Relaxed crystal structures

Pd4Au3 (Immm), relaxed in revTPSS:
{"group": "Immm", "cell": {"a": 2.801, "b": 3.943, "c": 19.712}, "sites": [["Pd", "4i", 0, 0, 0.2848], ["Pd", "4i", 0, 0, 0.4281], ["Au", "2a", 0, 0, 0], ["Au", "4i", 0, 0, 0.144]]}
